Relaxed structures from a DFT study of S on Si's site at the antiphase boundary on (110) in SiC (F-43m)

They can include metastable forms and reference structures, such as a clean host or a free molecule. Learned potentials proposed many of the starting structures, and made any amorphous part.

A guest at one site (C176SSi175), relaxed in r2SCAN:
352
Lattice="6.1609 -8.7129 0 6.1609 8.7129 0 0 0 34.0665" pbc="T T T"
Si 4.648 -6.314 0.655
Si 7.721 -6.337 0.697
C 6.174 -5.238 0.677
Si 1.575 -1.967 0.683
Si 4.623 -1.968 0.675
Si 7.691 -1.98 0.667
Si 10.741 -2.001 0.676
C 3.088 -0.874 0.683
C 6.161 -0.883 0.678
C 9.226 -0.89 0.668
Si 4.624 2.389 0.676
Si 7.704 2.378 0.674
C 3.092 3.488 0.662
C 6.171 3.475 0.677
C 9.251 3.463 0.687
C 6.137 7.801 0.661
Si 3.093 -4.15 2.222
Si 6.166 -4.153 2.222
Si 9.241 -4.165 2.222
C 4.625 -3.06 2.206
C 7.703 -3.064 2.206
S 11.894 -0.095 2.224
Si 3.069 0.245 2.221
Si 6.159 0.209 2.222
Si 9.208 0.172 2.223
C 4.643 1.298 2.205
C 7.699 1.29 2.206
C 10.74 1.29 2.205
C 1.628 1.358 2.202
Si 6.162 4.557 2.222
C 4.619 5.632 2.205
C 7.706 5.655 2.205
Si 7.719 -6.339 3.709
Si 1.575 -1.967 3.726
Si 4.623 -1.967 3.735
Si 7.69 -1.98 3.744
Si 10.742 -1.999 3.731
Si 4.623 2.389 3.735
Si 7.703 2.379 3.737
Si 4.647 -6.314 3.756
C 6.174 -5.241 3.775
C 3.088 -0.875 3.769
C 6.161 -0.885 3.775
C 9.226 -0.892 3.786
C 3.09 3.484 3.79
C 6.17 3.473 3.776
C 9.25 3.462 3.767
C 6.139 7.791 3.796
C 4.622 -3.062 5.249
C 1.547 1.3 5.247
C 10.786 1.29 5.248
C 7.696 5.661 5.243
Si 6.177 -8.475 5.336
Si 3.083 -4.142 5.322
Si 6.165 -4.146 5.327
Si 9.242 -4.148 5.332
C 7.701 -3.065 5.258
Si 3.083 0.215 5.322
Si 6.162 0.212 5.326
Si 9.236 0.208 5.33
C 4.624 1.296 5.251
C 7.704 1.294 5.253
Si 6.159 4.57 5.324
C 4.617 5.647 5.261
Si 4.621 -6.335 6.777
Si 7.705 -6.335 6.774
Si 1.546 -1.979 6.774
Si 4.623 -1.981 6.775
Si 7.703 -1.981 6.778
Si 10.782 -1.982 6.777
Si 4.623 2.376 6.776
Si 7.701 2.377 6.776
C 6.162 -5.245 6.908
C 3.084 -0.886 6.905
C 6.164 -0.887 6.907
C 9.244 -0.887 6.91
C 3.082 3.468 6.912
C 6.164 3.471 6.906
C 9.241 3.472 6.902
C 6.164 7.822 6.897
C 6.163 -4.556 8.393
C 3.083 -0.199 8.392
C 6.163 -0.199 8.394
C 9.243 -0.2 8.395
C 3.084 4.157 8.396
C 6.163 4.158 8.393
C 9.244 4.157 8.391
C 6.163 8.515 8.386
Si 4.624 -3.462 8.522
Si 7.704 -3.462 8.525
Si 1.544 0.896 8.52
Si 4.624 0.895 8.523
Si 7.703 0.895 8.524
Si 10.781 0.893 8.522
Si 4.624 5.252 8.524
Si 7.703 5.251 8.521
Si 6.164 -5.655 9.973
C 4.623 -2.381 10.047
C 7.703 -2.381 10.049
Si 3.083 -1.298 9.972
Si 6.163 -1.299 9.974
Si 9.243 -1.299 9.975
C 1.543 1.975 10.047
C 4.623 1.976 10.048
C 7.703 1.976 10.048
C 10.784 1.975 10.046
Si 3.083 3.058 9.975
Si 6.163 3.058 9.973
Si 9.244 3.057 9.972
C 4.623 6.333 10.049
C 7.704 6.333 10.045
Si 6.163 7.414 9.971
C 6.163 -4.559 11.526
C 3.083 -0.203 11.525
C 6.163 -0.203 11.526
C 9.244 -0.202 11.526
C 3.083 4.154 11.527
C 6.163 4.154 11.526
C 9.244 4.154 11.524
C 6.164 8.51 11.524
Si 4.623 -3.472 11.561
Si 7.704 -3.472 11.562
Si 1.543 0.884 11.561
Si 4.623 0.885 11.562
Si 7.703 0.885 11.562
Si 10.784 0.884 11.561
Si 4.623 5.241 11.562
Si 7.704 5.241 11.56
Si 6.164 -5.652 13.078
C 4.623 -2.383 13.095
C 7.704 -2.383 13.096
Si 3.083 -1.295 13.078
Si 6.164 -1.295 13.079
Si 9.244 -1.295 13.079
C 1.543 1.973 13.095
C 4.623 1.973 13.095
C 7.704 1.973 13.095
C 10.784 1.973 13.094
Si 3.083 3.061 13.079
Si 6.163 3.061 13.079
Si 9.244 3.061 13.078
C 4.623 6.33 13.095
C 7.704 6.33 13.094
Si 6.164 7.418 13.078
C 6.164 -4.561 14.623
Si 4.623 -3.471 14.629
Si 7.704 -3.471 14.63
C 3.083 -0.204 14.622
C 6.164 -0.204 14.623
C 9.244 -0.204 14.623
Si 1.543 0.885 14.629
Si 4.623 0.886 14.63
Si 7.704 0.886 14.63
Si 10.784 0.886 14.629
C 3.083 4.152 14.623
C 6.164 4.152 14.623
C 9.244 4.152 14.622
Si 4.623 5.242 14.63
Si 7.704 5.242 14.629
C 6.164 8.509 14.622
Si 6.164 -5.65 16.167
C 4.623 -2.383 16.167
C 7.704 -2.383 16.167
Si 3.083 -1.294 16.167
Si 6.164 -1.294 16.167
Si 9.244 -1.294 16.167
C 1.543 1.974 16.167
C 4.623 1.974 16.167
C 7.704 1.974 16.167
C 10.784 1.974 16.167
Si 3.083 3.062 16.167
Si 6.164 3.063 16.167
Si 9.244 3.062 16.167
C 4.623 6.33 16.167
C 7.704 6.33 16.167
Si 6.164 7.419 16.167
C 6.164 -4.56 17.711
Si 4.623 -3.471 17.704
Si 7.704 -3.471 17.705
C 3.083 -0.204 17.711
C 6.164 -0.204 17.711
C 9.244 -0.204 17.711
Si 1.543 0.886 17.704
Si 4.623 0.886 17.705
Si 7.704 0.886 17.705
Si 10.784 0.886 17.704
C 3.083 4.153 17.711
C 6.164 4.153 17.711
C 9.244 4.153 17.711
Si 4.623 5.242 17.705
Si 7.704 5.242 17.704
C 6.164 8.509 17.711
C 4.624 -2.383 19.239
C 7.704 -2.383 19.239
C 1.543 1.974 19.239
C 4.624 1.974 19.239
C 7.704 1.974 19.239
C 10.784 1.974 19.239
C 4.623 6.33 19.239
C 7.704 6.33 19.239
Si 6.164 -5.651 19.256
Si 3.083 -1.295 19.256
Si 6.164 -1.295 19.256
Si 9.244 -1.295 19.256
Si 3.083 3.062 19.256
Si 6.164 3.062 19.256
Si 9.244 3.062 19.256
Si 6.164 7.418 19.256
C 6.164 -4.559 20.808
Si 4.624 -3.471 20.773
Si 7.704 -3.471 20.772
C 3.083 -0.202 20.808
C 6.164 -0.202 20.808
C 9.244 -0.202 20.808
Si 1.543 0.885 20.773
Si 4.624 0.885 20.773
Si 7.704 0.885 20.773
Si 10.784 0.885 20.773
C 3.083 4.154 20.808
C 6.164 4.154 20.808
C 9.244 4.154 20.808
Si 4.624 5.241 20.773
Si 7.704 5.241 20.773
C 6.164 8.511 20.809
C 4.624 -2.38 22.286
C 7.704 -2.38 22.286
C 1.543 1.976 22.286
C 4.624 1.976 22.286
C 7.704 1.977 22.286
C 10.785 1.976 22.287
C 4.624 6.333 22.286
C 7.704 6.333 22.287
Si 6.164 -5.655 22.361
Si 3.083 -1.298 22.361
Si 6.164 -1.298 22.361
Si 9.244 -1.298 22.361
Si 3.083 3.058 22.361
Si 6.164 3.058 22.361
Si 9.244 3.058 22.361
Si 6.164 7.415 22.361
Si 4.624 -3.461 23.811
Si 7.704 -3.461 23.811
Si 1.543 0.895 23.812
Si 4.624 0.895 23.811
Si 7.704 0.896 23.811
Si 10.784 0.895 23.812
Si 4.624 5.252 23.811
Si 7.704 5.252 23.812
C 6.164 -4.555 23.941
C 3.083 -0.198 23.942
C 6.164 -0.198 23.941
C 9.244 -0.198 23.941
C 3.083 4.158 23.941
C 6.164 4.158 23.942
C 9.244 4.158 23.942
C 6.164 8.515 23.943
C 6.164 -5.242 25.428
C 3.083 -0.886 25.428
C 6.164 -0.885 25.428
C 9.244 -0.885 25.428
C 3.084 3.471 25.428
C 6.164 3.471 25.428
C 9.244 3.471 25.429
C 6.164 7.827 25.43
Si 4.624 -6.336 25.559
Si 7.704 -6.336 25.558
Si 1.543 -1.979 25.559
Si 4.624 -1.979 25.558
Si 7.704 -1.979 25.558
Si 10.785 -1.979 25.558
Si 4.624 2.377 25.558
Si 7.704 2.377 25.558
Si 6.164 -8.498 27.011
Si 3.083 -4.142 27.01
Si 6.164 -4.142 27.008
Si 9.244 -4.142 27.008
Si 3.084 0.214 27.009
Si 6.164 0.214 27.009
Si 9.244 0.215 27.008
Si 6.164 4.571 27.009
C 4.624 -3.06 27.083
C 7.704 -3.06 27.082
C 1.543 1.296 27.083
C 4.624 1.296 27.083
C 7.704 1.297 27.083
C 10.784 1.296 27.084
C 4.624 5.653 27.083
C 7.704 5.653 27.085
Si 4.624 -6.325 28.597
Si 7.704 -6.326 28.597
C 6.164 -5.239 28.561
Si 1.544 -1.968 28.599
Si 4.624 -1.969 28.597
Si 7.704 -1.969 28.596
Si 10.784 -1.969 28.597
C 3.084 -0.882 28.562
C 6.164 -0.882 28.561
C 9.244 -0.882 28.56
Si 4.624 2.388 28.597
Si 7.704 2.388 28.597
C 3.084 3.475 28.559
C 6.164 3.475 28.562
C 9.244 3.475 28.563
C 6.164 7.831 28.566
Si 6.164 -8.5 30.118
Si 3.083 -4.144 30.115
Si 6.164 -4.145 30.113
Si 9.245 -4.145 30.112
C 4.624 -3.058 30.13
C 7.704 -3.058 30.128
Si 3.084 0.211 30.114
Si 6.163 0.211 30.114
Si 9.244 0.211 30.112
C 1.543 1.298 30.131
C 4.624 1.299 30.13
C 7.704 1.299 30.13
C 10.784 1.299 30.132
Si 6.163 4.568 30.115
C 4.624 5.657 30.129
C 7.704 5.657 30.135
Si 4.624 -6.323 31.663
Si 7.706 -6.324 31.665
C 6.163 -5.238 31.656
Si 1.546 -1.967 31.669
Si 4.624 -1.97 31.666
Si 7.703 -1.971 31.663
Si 10.782 -1.971 31.666
C 3.085 -0.879 31.659
C 6.164 -0.881 31.657
C 9.244 -0.88 31.655
Si 4.623 2.386 31.665
Si 7.702 2.387 31.665
C 3.083 3.475 31.651
C 6.164 3.477 31.658
C 9.242 3.477 31.661
C 6.164 7.832 31.672
Si 6.177 -8.475 33.193
Si 9.243 -4.151 33.195
Si 3.085 -4.148 33.206
Si 6.167 -4.15 33.2
C 4.623 -3.06 33.203
C 7.702 -3.061 33.195
Si 3.083 0.212 33.205
Si 6.162 0.208 33.202
Si 9.237 0.204 33.198
C 1.548 1.305 33.203
C 4.625 1.3 33.202
C 7.704 1.297 33.201
C 10.786 1.295 33.205
Si 6.16 4.565 33.204
C 4.618 5.65 33.192
C 7.698 5.662 33.212

A guest at one site (C176SSi175), relaxed in r2SCAN:
352
Lattice="6.1609 -8.7129 0 6.1609 8.7129 0 0 0 34.0665" pbc="T T T"
Si 4.633 -6.341 0.638
Si 7.687 -6.341 0.638
Si 1.51 -1.975 0.642
Si 10.809 -1.975 0.642
C 6.16 7.746 0.563
C 6.16 -5.249 0.68
Si 4.616 -1.981 0.664
Si 7.704 -1.981 0.664
C 3.073 -0.896 0.671
C 6.16 -0.889 0.677
C 9.246 -0.896 0.671
Si 4.617 2.375 0.664
Si 7.702 2.375 0.664
C 3.069 3.453 0.686
C 6.16 3.464 0.676
C 9.251 3.453 0.686
Si 3.08 -4.149 2.219
Si 6.16 -4.143 2.224
Si 9.239 -4.149 2.219
C 4.619 -3.061 2.205
C 7.7 -3.061 2.205
Si 3.087 0.178 2.206
Si 6.16 0.205 2.22
Si 9.233 0.178 2.206
C 1.552 1.329 2.241
C 4.607 1.296 2.207
C 7.712 1.296 2.207
C 10.767 1.329 2.241
Si 6.16 4.565 2.214
C 4.62 5.65 2.193
C 7.7 5.65 2.193
S 6.16 -8.21 2.641
Si 1.555 -1.979 3.711
Si 4.621 -1.97 3.737
Si 7.698 -1.97 3.737
Si 10.765 -1.979 3.711
Si 4.618 2.391 3.742
Si 7.702 2.391 3.742
Si 4.621 -6.291 3.788
Si 7.699 -6.291 3.788
C 6.16 -5.213 3.789
C 3.075 -0.878 3.773
C 6.16 -0.88 3.776
C 9.245 -0.878 3.773
C 3.086 3.491 3.789
C 6.16 3.475 3.773
C 9.233 3.491 3.788
C 6.16 7.85 3.821
C 4.633 5.68 5.25
C 7.687 5.68 5.25
Si 3.071 -4.121 5.334
Si 6.16 -4.121 5.338
Si 9.249 -4.121 5.334
C 4.615 -3.047 5.259
C 7.704 -3.047 5.259
Si 3.082 0.222 5.337
Si 6.16 0.219 5.328
Si 9.238 0.222 5.337
C 1.55 1.309 5.278
C 4.62 1.3 5.255
C 7.699 1.3 5.255
C 10.769 1.309 5.278
Si 6.16 4.579 5.322
Si 6.16 -8.458 5.378
Si 4.613 -6.318 6.797
Si 7.707 -6.318 6.797
Si 1.536 -1.965 6.785
Si 4.619 -1.97 6.785
Si 7.701 -1.97 6.785
Si 10.783 -1.965 6.785
Si 4.621 2.385 6.78
Si 7.699 2.385 6.78
C 6.16 -5.229 6.915
C 3.079 -0.878 6.913
C 6.16 -0.878 6.911
C 9.241 -0.878 6.913
C 3.086 3.489 6.914
C 6.16 3.481 6.906
C 9.234 3.489 6.914
C 6.16 7.842 6.936
C 6.16 -4.545 8.404
C 3.079 -0.189 8.399
C 6.16 -0.19 8.398
C 9.241 -0.189 8.399
C 3.081 4.169 8.402
C 6.16 4.165 8.395
C 9.239 4.169 8.402
C 6.16 8.529 8.415
Si 4.619 -3.452 8.532
Si 7.701 -3.452 8.532
Si 1.54 0.907 8.539
Si 4.62 0.904 8.528
Si 7.7 0.904 8.528
Si 10.78 0.907 8.539
Si 4.621 5.261 8.528
Si 7.699 5.261 8.528
Si 6.16 -5.647 9.984
Si 3.079 -1.291 9.98
Si 6.16 -1.29 9.98
Si 9.241 -1.291 9.98
Si 3.081 3.066 9.982
Si 6.16 3.065 9.978
Si 9.239 3.066 9.982
Si 6.16 7.424 9.987
C 4.619 -2.372 10.055
C 7.701 -2.372 10.055
C 1.54 1.986 10.06
C 4.62 1.983 10.053
C 7.7 1.983 10.053
C 10.78 1.986 10.06
C 4.621 6.341 10.053
C 7.699 6.341 10.053
C 6.16 -4.551 11.533
C 3.079 -0.196 11.531
C 6.16 -0.196 11.531
C 9.241 -0.196 11.531
C 3.08 4.161 11.532
C 6.16 4.16 11.529
C 9.24 4.161 11.532
C 6.16 8.518 11.536
Si 4.62 -3.465 11.568
Si 7.701 -3.465 11.568
Si 1.54 0.891 11.571
Si 4.62 0.891 11.567
Si 7.7 0.891 11.567
Si 10.781 0.891 11.571
Si 4.62 5.248 11.567
Si 7.7 5.248 11.567
Si 6.16 -5.647 13.085
C 4.62 -2.378 13.1
C 7.7 -2.378 13.1
Si 3.079 -1.291 13.084
Si 6.16 -1.291 13.083
Si 9.241 -1.291 13.084
C 1.54 1.979 13.102
C 4.62 1.978 13.099
C 7.7 1.978 13.099
C 10.781 1.979 13.102
Si 3.08 3.066 13.084
Si 6.16 3.066 13.082
Si 9.24 3.066 13.084
C 4.62 6.334 13.099
C 7.7 6.334 13.099
Si 6.16 7.422 13.086
C 6.16 -4.557 14.627
Si 4.62 -3.468 14.634
Si 7.7 -3.468 14.634
C 3.08 -0.201 14.626
C 6.16 -0.201 14.626
C 9.241 -0.201 14.626
Si 1.539 0.888 14.635
Si 4.62 0.888 14.633
Si 7.7 0.888 14.633
Si 10.781 0.888 14.635
C 3.08 4.156 14.627
C 6.16 4.155 14.625
C 9.241 4.156 14.627
Si 4.62 5.245 14.633
Si 7.7 5.245 14.633
C 6.16 8.512 14.628
Si 6.16 -5.649 16.171
C 4.62 -2.382 16.17
C 7.701 -2.382 16.17
Si 3.08 -1.293 16.17
Si 6.16 -1.293 16.17
Si 9.241 -1.293 16.17
C 1.54 1.975 16.17
C 4.62 1.975 16.169
C 7.7 1.975 16.169
C 10.781 1.975 16.17
Si 3.08 3.063 16.17
Si 6.16 3.063 16.169
Si 9.241 3.063 16.17
C 4.62 6.331 16.169
C 7.7 6.331 16.169
Si 6.16 7.42 16.171
C 6.16 -4.561 17.713
Si 4.62 -3.472 17.706
Si 7.701 -3.472 17.706
C 3.08 -0.205 17.713
C 6.16 -0.205 17.713
C 9.241 -0.205 17.713
Si 1.539 0.885 17.707
Si 4.62 0.885 17.706
Si 7.7 0.885 17.706
Si 10.781 0.885 17.707
C 3.08 4.152 17.713
C 6.16 4.152 17.712
C 9.241 4.152 17.713
Si 4.62 5.241 17.706
Si 7.7 5.241 17.706
C 6.16 8.508 17.713
C 4.62 -2.386 19.239
C 7.701 -2.386 19.239
C 1.54 1.971 19.239
C 4.62 1.971 19.239
C 7.701 1.971 19.239
C 10.781 1.971 19.239
C 4.62 6.327 19.239
C 7.7 6.327 19.239
Si 6.16 -5.654 19.256
Si 3.08 -1.298 19.256
Si 6.16 -1.298 19.256
Si 9.241 -1.298 19.256
Si 3.08 3.058 19.256
Si 6.16 3.058 19.256
Si 9.241 3.058 19.256
Si 6.16 7.415 19.256
C 6.16 -4.563 20.808
Si 4.62 -3.476 20.772
Si 7.701 -3.476 20.772
C 3.08 -0.207 20.807
C 6.16 -0.207 20.808
C 9.241 -0.207 20.807
Si 1.54 0.88 20.772
Si 4.62 0.88 20.772
Si 7.701 0.88 20.772
Si 10.781 0.88 20.772
C 3.08 4.15 20.807
C 6.16 4.149 20.807
C 9.241 4.15 20.807
Si 4.62 5.236 20.772
Si 7.7 5.236 20.772
C 6.16 8.506 20.807
C 4.62 -2.387 22.285
C 7.7 -2.387 22.285
C 1.54 1.97 22.284
C 4.62 1.97 22.284
C 7.7 1.97 22.284
C 10.781 1.97 22.284
C 4.62 6.326 22.284
C 7.7 6.326 22.284
Si 6.16 -5.662 22.359
Si 3.08 -1.305 22.359
Si 6.16 -1.305 22.359
Si 9.241 -1.305 22.359
Si 3.08 3.051 22.359
Si 6.16 3.051 22.359
Si 9.241 3.051 22.359
Si 6.16 7.407 22.358
Si 4.62 -3.47 23.809
Si 7.7 -3.47 23.809
Si 1.539 0.886 23.807
Si 4.62 0.886 23.808
Si 7.701 0.886 23.808
Si 10.781 0.886 23.807
Si 4.62 5.242 23.808
Si 7.7 5.242 23.808
C 6.16 -4.564 23.938
C 3.079 -0.208 23.938
C 6.16 -0.208 23.938
C 9.241 -0.208 23.938
C 3.08 4.149 23.938
C 6.16 4.149 23.938
C 9.241 4.149 23.938
C 6.16 8.505 23.935
C 6.16 -5.253 25.423
C 3.08 -0.897 25.423
C 6.16 -0.897 25.424
C 9.241 -0.897 25.423
C 3.079 3.459 25.422
C 6.16 3.458 25.422
C 9.241 3.459 25.422
C 6.16 7.816 25.418
Si 4.62 -6.347 25.553
Si 7.7 -6.347 25.553
Si 1.539 -1.991 25.553
Si 4.62 -1.991 25.555
Si 7.7 -1.991 25.555
Si 10.781 -1.991 25.553
Si 4.62 2.365 25.554
Si 7.701 2.365 25.554
Si 6.16 -8.513 26.998
Si 3.08 -4.156 27.003
Si 6.16 -4.155 27.004
Si 9.24 -4.156 27.003
Si 3.079 0.201 27.004
Si 6.16 0.201 27.004
Si 9.241 0.201 27.004
Si 6.16 4.556 27.002
C 4.62 -3.074 27.078
C 7.7 -3.074 27.078
C 1.539 1.282 27.075
C 4.619 1.282 27.077
C 7.701 1.282 27.077
C 10.781 1.282 27.075
C 4.619 5.637 27.074
C 7.701 5.637 27.074
C 6.16 7.813 28.541
Si 4.62 -6.341 28.589
Si 7.7 -6.341 28.589
C 6.16 -5.253 28.555
Si 1.539 -1.986 28.588
Si 4.619 -1.983 28.592
Si 7.701 -1.983 28.592
Si 10.781 -1.986 28.588
C 3.079 -0.898 28.554
C 6.16 -0.897 28.556
C 9.241 -0.898 28.554
Si 4.619 2.372 28.591
Si 7.701 2.372 28.591
C 3.078 3.458 28.553
C 6.16 3.458 28.553
C 9.242 3.458 28.553
Si 6.16 -8.526 30.095
Si 3.081 -4.164 30.107
Si 6.16 -4.161 30.107
Si 9.239 -4.164 30.107
C 4.62 -3.073 30.125
C 7.7 -3.073 30.125
Si 3.077 0.194 30.107
Si 6.16 0.196 30.108
Si 9.243 0.194 30.107
C 1.537 1.279 30.118
C 4.618 1.281 30.123
C 7.701 1.281 30.123
C 10.783 1.279 30.118
Si 6.16 4.55 30.105
C 4.618 5.635 30.119
C 7.702 5.635 30.119
C 3.071 3.451 31.648
C 6.16 3.456 31.647
C 9.248 3.451 31.648
C 6.16 7.813 31.622
Si 4.625 -6.35 31.652
Si 7.695 -6.35 31.652
C 6.16 -5.254 31.651
Si 1.536 -1.992 31.655
Si 4.618 -1.984 31.658
Si 7.701 -1.984 31.658
Si 10.784 -1.992 31.655
C 3.077 -0.897 31.652
C 6.16 -0.895 31.654
C 9.242 -0.897 31.652
Si 4.618 2.371 31.656
Si 7.702 2.371 31.656
Si 6.16 -8.555 33.199
Si 3.086 -4.17 33.189
Si 6.16 -4.159 33.19
Si 9.234 -4.17 33.189
C 4.622 -3.074 33.198
C 7.698 -3.074 33.198
Si 3.074 0.195 33.195
Si 6.16 0.199 33.195
Si 9.246 0.195 33.195
C 1.532 1.277 33.192
C 4.618 1.285 33.197
C 7.702 1.285 33.197
C 10.788 1.277 33.192
Si 6.16 4.551 33.188
C 4.603 5.616 33.185
C 7.717 5.616 33.185
